Relaxed crystal structures

SrHf2ZrN4 (R-3m), relaxed in r2SCAN:
{"group": "R-3m", "cell": {"a": 3.269, "c": 33.593}, "sites": [["Sr", "3a", 0, 0, 0], ["Zr", "3b", 0, 0, 0.5], ["Hf", "6c", 0, 0, 0.2457], ["N", "6c", 0, 0, 0.3872], ["N", "6c", 0, 0, 0.1264]]}

BaHf2ZrN4 (R-3m), relaxed in r2SCAN:
{"group": "R-3m", "cell": {"a": 3.278, "c": 35.135}, "sites": [["Ba", "3a", 0, 0, 0], ["Zr", "3b", 0, 0, 0.5], ["Hf", "6c", 0, 0, 0.2432], ["N", "6c", 0, 0, 0.3933], ["N", "6c", 0, 0, 0.1286]]}

CaHf2ZrN4 (R-3m), relaxed in r2SCAN:
{"group": "R-3m", "cell": {"a": 3.243, "c": 32.583}, "sites": [["Ca", "3a", 0, 0, 0], ["Zr", "3b", 0, 0, 0.5], ["Hf", "6c", 0, 0, 0.2482], ["N", "6c", 0, 0, 0.3826], ["N", "6c", 0, 0, 0.1246]]}

YHf2ZrN4 (R-3m), relaxed in r2SCAN:
{"group": "R-3m", "cell": {"a": 3.257, "c": 32.239}, "sites": [["Y", "3a", 0, 0, 0], ["Zr", "3b", 0, 0, 0.5], ["Hf", "6c", 0, 0, 0.2479], ["N", "6c", 0, 0, 0.3804], ["N", "6c", 0, 0, 0.1242]]}

YHf2ZrN4 (R-3m), relaxed in PBEsol:
{"group": "R-3m", "cell": {"a": 3.236, "c": 32.005}, "sites": [["Y", "3a", 0, 0, 0], ["Zr", "3b", 0, 0, 0.5], ["Hf", "6c", 0, 0, 0.2479], ["N", "6c", 0, 0, 0.3802], ["N", "6c", 0, 0, 0.1247]]}

ThHf2ZrN4 (R-3m), relaxed in r2SCAN:
{"group": "R-3m", "cell": {"a": 3.264, "c": 33.64}, "sites": [["Th", "3a", 0, 0, 0], ["Zr", "3b", 0, 0, 0.5], ["Hf", "6c", 0, 0, 0.2454], ["N", "6c", 0, 0, 0.3868], ["N", "6c", 0, 0, 0.1263]]}

SrHf2ZrN4 (P2/m), relaxed in r2SCAN:
{"group": "P2/m", "cell": {"a": 5.745, "b": 3.268, "c": 5.804, "beta": 108.69}, "sites": [["Sr", "1a", 0, 0, 0], ["Zr", "1e", 0.5, 0.5, 0], ["Hf", "1f", 0, 0.5, 0.5], ["Hf", "1g", 0.5, 0, 0.5], ["N", "2m", 0.7452, 0, 0.2717], ["N", "2n", 0.2769, 0.5, 0.2839]]}

CaHf2ZrN4 (P2/m), relaxed in r2SCAN:
{"group": "P2/m", "cell": {"a": 5.643, "b": 3.24, "c": 5.664, "beta": 108.97}, "sites": [["Ca", "1a", 0, 0, 0], ["Zr", "1e", 0.5, 0.5, 0], ["Hf", "1f", 0, 0.5, 0.5], ["Hf", "1g", 0.5, 0, 0.5], ["N", "2m", 0.7489, 0, 0.2648], ["N", "2n", 0.2672, 0.5, 0.2725]]}

CaHf2ZrN4 (P21/m), relaxed in r2SCAN:
{"group": "P2_1/m", "cell": {"a": 6.58, "b": 3.238, "c": 9.252, "beta": 88.98}, "sites": [["Ca", "2e", 0.8762, 0.25, 0.1246], ["Hf", "2e", 0.3779, 0.25, 0.1272], ["Zr", "2e", 0.6206, 0.75, 0.3808], ["Hf", "2e", 0.128, 0.75, 0.3745], ["N", "2e", 0.1507, 0.75, 0.138], ["N", "2e", 0.6071, 0.75, 0.1204], ["N", "2e", 0.3659, 0.25, 0.3683], ["N", "2e", 0.8847, 0.25, 0.3827]]}

YHf2ZrN4 (P21/m), relaxed in r2SCAN:
{"group": "P2_1/m", "cell": {"a": 6.571, "b": 3.258, "c": 9.241, "beta": 89.41}, "sites": [["Y", "2e", 0.8729, 0.25, 0.1278], ["Hf", "2e", 0.3774, 0.25, 0.1283], ["Zr", "2e", 0.62, 0.75, 0.3799], ["Hf", "2e", 0.1288, 0.75, 0.3777], ["N", "2e", 0.1413, 0.75, 0.1335], ["N", "2e", 0.6094, 0.75, 0.1211], ["N", "2e", 0.3647, 0.25, 0.3701], ["N", "2e", 0.8846, 0.25, 0.3832]]}

Ca3Hf5Zr2N10 (C2/m), relaxed in r2SCAN:
{"group": "C2/m", "cell": {"a": 23.287, "b": 3.244, "c": 6.606, "beta": 97.53}, "sites": [["Ca", "2a", 0, 0, 0], ["Ca", "4i", 0.2006, 0, 0.5965], ["Hf", "2c", 0, 0, 0.5], ["Hf", "4i", 0.5995, 0, 0.2978], ["Hf", "4i", 0.1994, 0, 0.0964], ["Zr", "4i", 0.5994, 0, 0.7949], ["N", "4i", 0.5004, 0, 0.27], ["N", "4i", 0.1031, 0, 0.0538], ["N", "4i", 0.0971, 0, 0.5388], ["N", "4i", 0.7008, 0, 0.8668], ["N", "4i", 0.694, 0, 0.3194]]}

Ca3Hf5Zr2N10 (R-3m), relaxed in r2SCAN:
{"group": "R-3m", "cell": {"a": 3.242, "c": 82.306}, "sites": [["Ca", "3a", 0, 0, 0], ["Ca", "6c", 0, 0, 0.1328], ["Hf", "3b", 0, 0, 0.5], ["Hf", "6c", 0, 0, 0.2994], ["Hf", "6c", 0, 0, 0.2346], ["Zr", "6c", 0, 0, 0.3996], ["N", "6c", 0, 0, 0.3528], ["N", "6c", 0, 0, 0.0489], ["N", "6c", 0, 0, 0.0837], ["N", "6c", 0, 0, 0.4464], ["N", "6c", 0, 0, 0.1813]]}

CaHf2ZrN4 (P63/mmc), relaxed in r2SCAN:
{"group": "P6_3/mmc", "cell": {"a": 3.234, "c": 21.858}, "sites": [["Ca", "2a", 0, 0, 0], ["Zr", "2c", "1/3", "2/3", 0.25], ["Hf", "4f", "1/3", "2/3", 0.6279], ["N", "4f", "1/3", "2/3", 0.0734], ["N", "4e", 0, 0, 0.1844]]}

CaHf2ZrN4 (R-3m), relaxed in r2SCAN:
{"group": "R-3m", "cell": {"a": 3.233, "c": 65.669}, "sites": [["Ca", "6c", 0, 0, 0.2092], ["Hf", "3a", 0, 0, 0], ["Hf", "3b", 0, 0, 0.5], ["Hf", "6c", 0, 0, 0.0814], ["Zr", "6c", 0, 0, 0.3741], ["N", "6c", 0, 0, 0.3148], ["N", "6c", 0, 0, 0.2709], ["N", "6c", 0, 0, 0.4328], ["N", "6c", 0, 0, 0.1483]]}

YHf2ZrN4 (P63/mmc), relaxed in r2SCAN:
{"group": "P6_3/mmc", "cell": {"a": 3.24, "c": 21.744}, "sites": [["Y", "2a", 0, 0, 0], ["Zr", "2c", "1/3", "2/3", 0.25], ["Hf", "4f", "1/3", "2/3", 0.6274], ["N", "4f", "1/3", "2/3", 0.0706], ["N", "4e", 0, 0, 0.1841]]}
